Relaxed surfaces of ZrGe7O16 (P2)

Miller indices refer to the conventional cell with roughly a = 7.4 Å, b = 7.4 Å, c = 7.4 Å, beta = 89.5°. A slab's termination, or an adsorbate's site, needn't be the most stable one. Unless it was free, the lattice is the bulk crystal's, which may come from another functional.

A (110) slab (21 Ge, 48 O and 3 Zr atoms), relaxed in r2SCAN with the first 24 atoms held:
72
Lattice="7.2319 0 0 -0.0711 10.1944 0 0 0 28.6862" pbc="T T F"
Ge 3.616 0.858 12.635
O 0.366 3.973 12.597
Ge 3.58 6.031 12.711
O 0.315 8.951 12.764
O 3.333 4.311 12.892
O 3.178 9.367 12.916
O 2.158 1.74 13.004
Ge 1.884 3.439 13.315
O 2.139 6.825 13.298
O 5.074 1.223 13.519
O 5.022 6.614 13.508
Ge 1.785 8.521 13.559
O 1.594 3.625 15.009
Ge 5.348 1.527 15.219
Ge 5.376 6.869 15.204
O 1.478 8.839 15.252
O 5.638 3.221 15.412
O 5.683 8.56 15.53
O 6.846 6.071 15.631
O 6.866 0.807 15.75
Zr 0 4.181 15.972
O 3.983 6.222 16.048
Ge -0.036 9.314 16.008
O 3.899 1.1 16.089
O 0.272 3.12 8.125
O 3.215 4.334 8.252
O 3.354 9.464 8.421
O 5.116 1.526 8.486
O 5.045 6.48 8.701
Ge 1.868 3.329 8.819
O 2.154 6.896 8.796
O 2.361 1.698 8.942
O 0.198 8.806 8.984
Ge 3.461 5.832 9.115
Ge 1.928 8.624 9.081
Ge 3.768 0.745 9.332
Ge 6.366 2.398 9.302
O 5.899 3.857 10.223
O 1.625 4.335 10.269
Ge 5.586 7.107 10.252
O 7.188 1.449 10.495
O 5.435 8.722 10.731
O 2.001 9.358 10.67
O 3.994 6.224 10.943
Zr 0.006 9.704 10.917
O 4.206 1.102 10.998
Ge 0.042 4.6 11.015
O 6.951 6.319 10.998
O 0.272 8.957 17.691
Ge 3.714 0.921 17.82
Ge 3.79 6.066 17.78
O 0.302 3.887 17.88
O 3.842 4.355 18.097
O 3.121 9.458 18.111
O 2.23 6.786 18.185
O 5.374 0.867 18.43
Ge 1.766 8.45 18.421
O 2.811 2.075 18.713
O 5.148 6.787 18.661
Ge 0.485 3.705 19.584
Ge 3.484 3.577 19.687
Ge 5.701 1.424 20.039
O 0.052 2.093 20.114
O 1.218 8.577 20.119
Ge 5.433 5.948 20.202
O 6.89 5.045 20.341
O 1.954 3.882 20.438
O 4.566 2.548 20.682
O 4.041 5.102 20.667
O 5.905 0.025 21.115
O 5.83 7.287 21.318
Zr 7.005 8.749 21.326

A (101) slab (28 Ge, 64 O and 4 Zr atoms), relaxed in r2SCAN with the first 40 atoms held:
96
Lattice="10.1718 0 0 0 14.3857 0 0 0 25.2723" pbc="T T F"
O 3.793 6.967 10.788
O 3.793 14.16 10.788
O 6.427 5.684 11.004
O 6.427 12.877 11.004
O 9.321 0.175 11.25
O 9.321 7.368 11.25
O 8.328 3.806 11.323
O 8.328 10.998 11.323
O 1.779 5.093 11.36
O 1.779 12.286 11.36
O 5.995 1.297 11.508
O 5.995 8.49 11.508
O 1.324 2.342 11.705
O 1.324 9.535 11.705
O 3.956 3.358 11.864
O 3.956 10.551 11.864
Ge 2.285 3.674 12.248
Ge 2.285 10.866 12.248
Zr 0 1.267 12.636
Ge 5.086 2.273 12.636
Zr 0 8.46 12.636
Ge 5.086 9.466 12.636
Ge 7.887 3.674 13.025
Ge 7.887 10.866 13.025
O 6.216 3.358 13.409
O 6.216 10.551 13.409
O 8.847 2.342 13.567
O 8.847 9.535 13.567
O 4.176 1.297 13.765
O 4.176 8.49 13.765
O 1.844 3.806 13.949
O 8.393 5.093 13.912
O 1.844 10.998 13.949
O 8.393 12.286 13.912
O 0.851 0.175 14.023
O 0.851 7.368 14.023
O 3.745 5.684 14.268
O 3.745 12.877 14.268
O 6.379 6.967 14.485
O 6.379 14.16 14.485
O 0.588 5.441 6.394
O 4.985 9.922 7.483
Ge 1.139 5.119 7.892
Zr 6.796 9.191 8.124
O 8.719 8.517 8.536
Ge 3.604 10.323 8.45
O 9.316 1.093 8.551
O 2.774 5.068 8.643
Ge 9.114 2.756 8.741
O 0.375 3.668 8.744
O 6.118 0.185 8.788
O 7.537 3.445 8.874
O 5.971 7.62 8.945
O 3.47 12.026 8.866
O 2.532 9.195 8.965
O 8.573 5.828 9.071
O 6.93 10.795 9.08
O 8.906 12.725 9.148
O 0.952 6.649 9.213
O 1.335 13.965 9.283
Ge 9.438 7.293 9.516
Ge 9.804 14.127 9.628
Ge 2.659 13.077 10.047
Ge 7.62 4.804 10.079
Ge 2.495 6.026 10.087
Ge 7.609 12.033 10.105
Ge 5.568 14.366 10.336
Ge 5.516 7.135 10.541
Ge 4.656 14.328 14.731
Ge 4.604 7.173 14.936
Ge 2.563 4.84 15.167
Ge 7.513 5.884 15.225
Ge 2.552 11.996 15.193
Ge 7.677 13.219 15.185
Ge 0.367 6.934 15.645
Ge 0.734 0.1 15.756
O 8.837 6.772 15.989
O 1.265 5.532 16.124
O 9.22 13.842 16.059
O 3.242 3.602 16.192
O 1.599 13.021 16.202
O 4.201 0.427 16.327
O 7.64 2.002 16.307
O 6.702 4.833 16.406
O 2.634 10.638 16.398
O 4.054 7.378 16.485
Ge 1.058 9.949 16.532
O 9.797 10.861 16.529
O 7.398 12.261 16.63
O 1.453 1.324 16.736
O 0.855 8.285 16.721
Ge 6.568 3.131 16.822
Zr 3.376 1.998 17.149
Ge 9.033 12.312 17.381
O 5.187 2.729 17.789
O 9.584 12.633 18.879

A (111) slab (21 Ge, 48 O and 3 Zr atoms), relaxed in r2SCAN with the first 24 atoms held:
72
Lattice="10.1718 0 0 5.0806 8.8384 0 0 0 26.8221" pbc="T T F"
O 8.328 2.334 11.68
O 11.023 6.802 11.807
O 3.956 2.284 12.38
O 6.379 6.744 12.416
Ge 2.285 2.764 12.509
Ge 4.65 7.002 12.535
O 1.324 1.365 12.841
O 8.393 4.886 13.039
O 3.745 5.574 12.985
Ge 7.887 3.215 13.141
O 5.995 0.399 13.288
Ge 10.602 7.552 13.304
Ge 5.086 1.85 13.639
O 6.216 3.182 13.637
Ge 7.626 6.356 13.577
O 8.874 7.58 13.587
O 14.402 8.175 13.73
O 12.016 3.86 13.817
Zr 10.172 1.031 14.224
Ge 12.712 5.409 14.253
O 8.847 2.447 14.357
O 11.507 6.662 14.509
O 4.176 1.711 15.125
O 6.859 6.388 15.142
O 11.723 3.375 8.325
O 9.226 7.693 8.412
O 14.412 7.953 8.352
O 7.074 3.302 8.503
O 3.81 1.665 9.113
O 4.159 4.437 9.075
O 12.005 6.763 9.222
Ge 3.007 3.167 9.283
O 6.371 6.021 9.295
O 1.553 0.054 9.407
O 9.322 2.043 9.355
Ge 5.916 4.305 9.365
Ge 5.571 7.543 9.416
Ge 8.412 8.834 9.429
Ge 10.424 3.326 9.51
Ge 13.06 8.063 9.464
O 7.086 0.646 9.83
O 9.637 4.772 9.919
Ge 7.599 2.366 10.038
Zr 10.145 6.718 10.005
O 1.883 3.235 10.797
O 6.223 3.403 10.822
O 14.485 7.555 10.83
O 8.96 8.162 10.922
O 9.109 5.213 15.896
O 3.242 5.434 15.871
O 0.922 0.703 16.071
O 6.062 0.203 16.553
Ge 4.475 0.912 16.629
Ge 7.454 5.506 16.652
O 6.374 4.082 16.766
O 8.636 1.383 17.011
O 8.488 8.419 16.997
Ge 6.795 8.363 17.338
Ge 9.94 4.88 17.422
Ge 10.265 1.645 17.479
O 10.74 3.28 17.516
Ge 13.04 6.003 17.532
O 6.427 6.724 17.605
O 4.091 2.2 17.727
Ge 7.296 0.492 17.775
O 11.316 5.844 17.887
O 13.2 7.749 17.982
Zr 5.401 3.507 18.289
O 8.427 5.102 18.277
O 3.995 5.003 18.442
O 0.973 0.58 18.568
O 6.607 1.742 18.795

A (102) slab (28 Ge, 64 O and 4 Zr atoms), relaxed in r2SCAN with the first 36 atoms held:
96
Lattice="7.1929 0 0 0 16.094 0 0 0 27.5981" pbc="T T F"
Ge 1.216 1.593 11.402
Zr 5.926 9.64 11.402
O 0.226 3.005 11.686
O 5.896 5.322 11.665
O 1.509 13.71 11.754
Ge 0.085 14.715 11.904
O 3.387 11.807 12.058
O 7.018 10.889 12.445
Ge 3.519 7.599 12.499
O 3.835 3.502 12.654
O 4.851 8.682 12.707
O 2.1 1.278 12.871
Ge 4.92 4.82 13.025
Ge 2.38 12.867 13.025
O 2.1 8.361 13.179
O 4.851 0.958 13.343
O 3.835 6.138 13.396
Ge 3.519 2.041 13.551
O 7.018 14.845 13.606
O 3.387 13.927 13.992
Ge 0.085 11.018 14.146
O 1.509 12.024 14.297
O 5.896 4.318 14.385
O 0.226 6.635 14.364
Zr 5.926 0 14.648
Ge 1.216 8.047 14.648
O 0.226 9.459 14.932
O 5.896 11.776 14.912
O 1.509 4.07 15
Ge 0.085 5.076 15.15
O 3.387 2.167 15.304
O 7.018 1.249 15.691
Ge 3.519 14.053 15.745
O 3.835 9.956 15.9
O 4.851 15.136 15.953
O 2.1 7.733 16.118
O 1.281 13.439 6.741
O 0.501 9.325 7.458
Ge 0.068 13.301 7.81
O 4.169 2.311 7.877
O 5.865 6.898 8.266
O 6.061 14.46 8.281
Ge 0.047 7.812 8.363
O 1.641 7.114 8.554
Zr 4.994 3.993 8.696
Ge 0.72 10.409 8.806
O 6.915 11.851 8.751
O 3.484 5.132 9.115
O 6.915 4.283 9.171
Ge 3.845 1.579 9.448
O 2.239 10.862 9.465
O 3.734 13.258 9.509
Ge 4.992 14.465 9.684
Ge 2.462 6.299 9.838
O 4.207 15.996 9.789
O 0.054 9.09 9.914
O 2.176 1.801 9.96
O 4.838 10.643 10.189
O 4.861 2.769 10.26
Ge 3.494 11.727 10.3
Ge 0.057 4.519 10.845
O 3.393 7.472 10.767
O 0.222 0.179 11.126
O 1.409 5.606 11.068
O 5.907 13.98 11.099
Ge 2.401 3.24 16.252
Ge 4.879 11.3 16.283
O 2.029 14.782 16.342
O 3.737 12.583 16.598
O 6.936 5.295 16.822
O 4.925 7.532 16.937
Ge 3.511 8.519 16.863
O 1.143 10.589 17.194
Ge 0.066 1.502 17.392
O 3.696 3.84 17.358
O 1.442 2.553 17.519
O 5.689 11.173 17.821
Ge 1.339 14.7 17.944
Zr 6.253 6.631 18.091
O 0.245 13.361 18.137
O 6.03 2.4 18.241
Ge 0.145 11.635 18.22
O 0.326 16.089 18.229
O 3.592 0.943 18.353
Ge 4.333 2.527 18.505
O 2.971 8.895 18.503
Ge 1.306 9.431 18.584
O 0.166 8.142 18.672
O 1.85 5.674 19.036
O 2.618 14.576 19.149
Ge 3.349 5.017 19.184
O 4.884 5.837 19.267
Ge 3.873 15.721 19.499
O 0.71 10.749 19.663
O 3.793 3.419 19.894
O 5.058 15.672 20.603
